Relaxed structures: Pnnm RuAs2(001) on P42/nmc HfO2(101)

2 cells of RuAs2(001) on 3 of HfO2(101), with [010] along [10-1]; the film is strained by +1.2% and −1.5% in the plane and +0.4% along its normal. The learned potential PET-MAD placed the film on the substrate, for up to three pairs of terminations. DFT then relaxed up to 6 Å on each side of the interface, with the rest of the substrate held and the rest of the film rigid, and the same atoms of each slab alone.

The strained slab of Pnnm RuAs2(001) alone (60 As and 30 Ru atoms), relaxed in r2SCAN+rVV10:
90
Lattice="0 6.265 0 -10.6927 0 0 0 0 34.56" pbc="T T F"
As -9.17 0.784 6.793
As -3.823 0.784 6.793
As -5.563 5.284 6.794
As -0.216 5.284 6.794
Ru -10.039 3.034 6.88
Ru -4.693 3.034 6.88
As -6.432 2.183 8.239
As -1.085 2.183 8.239
As -8.301 3.885 8.24
As -2.955 3.885 8.24
Ru -7.366 6.166 8.281
Ru -2.02 6.166 8.281
As -9.132 0.743 9.769
As -3.785 0.743 9.769
Ru -10.04 3.034 9.793
Ru -4.693 3.034 9.793
As -5.602 5.324 9.77
As -0.256 5.324 9.77
As -6.462 2.19 11.273
As -1.116 2.19 11.273
As -8.273 3.877 11.276
As -2.927 3.877 11.276
Ru -7.367 6.166 11.273
Ru -2.021 6.166 11.273
As -9.132 0.747 12.774
As -3.786 0.747 12.774
Ru -10.043 3.031 12.774
Ru -4.696 3.031 12.774
As -5.598 5.326 12.774
As -0.252 5.326 12.774
As -6.462 2.188 14.274
As -1.116 2.188 14.274
As -8.274 3.873 14.276
As -2.928 3.873 14.276
Ru -7.366 6.167 14.275
Ru -2.02 6.167 14.275
As -9.132 0.747 15.777
As -3.786 0.747 15.777
Ru -10.043 3.031 15.778
Ru -4.696 3.031 15.778
As -5.598 5.326 15.778
As -0.252 5.326 15.778
As -6.462 2.188 17.278
As -1.116 2.188 17.278
As -8.274 3.873 17.279
As -2.928 3.873 17.279
Ru -7.366 6.167 17.279
Ru -2.02 6.167 17.279
As -9.132 0.747 18.781
As -3.786 0.747 18.781
Ru -10.043 3.031 18.781
Ru -4.696 3.031 18.781
As -5.598 5.326 18.782
As -0.252 5.326 18.782
As -6.462 2.188 20.282
As -1.116 2.188 20.282
As -8.274 3.873 20.283
As -2.928 3.873 20.283
Ru -7.366 6.167 20.282
Ru -2.02 6.167 20.282
As -9.132 0.747 21.784
As -3.786 0.747 21.784
Ru -10.043 3.031 21.785
Ru -4.696 3.031 21.785
As -5.598 5.326 21.785
As -0.252 5.326 21.785
As -6.457 2.191 23.287
As -1.111 2.191 23.287
As -8.276 3.873 23.287
As -2.929 3.873 23.287
Ru -7.366 6.168 23.289
Ru -2.019 6.168 23.289
As -9.137 0.753 24.785
As -3.79 0.753 24.785
Ru -10.04 3.033 24.766
Ru -4.693 3.033 24.766
As -5.592 5.318 24.784
As -0.246 5.318 24.784
As -6.459 2.193 26.314
As -1.113 2.193 26.314
As -8.272 3.873 26.314
As -2.926 3.873 26.314
Ru -7.363 6.166 26.268
Ru -2.016 6.166 26.268
Ru -10.042 3.035 27.625
Ru -4.695 3.035 27.625
As -9.173 0.774 27.747
As -3.826 0.774 27.747
As -5.56 5.294 27.748
As -0.214 5.294 27.748
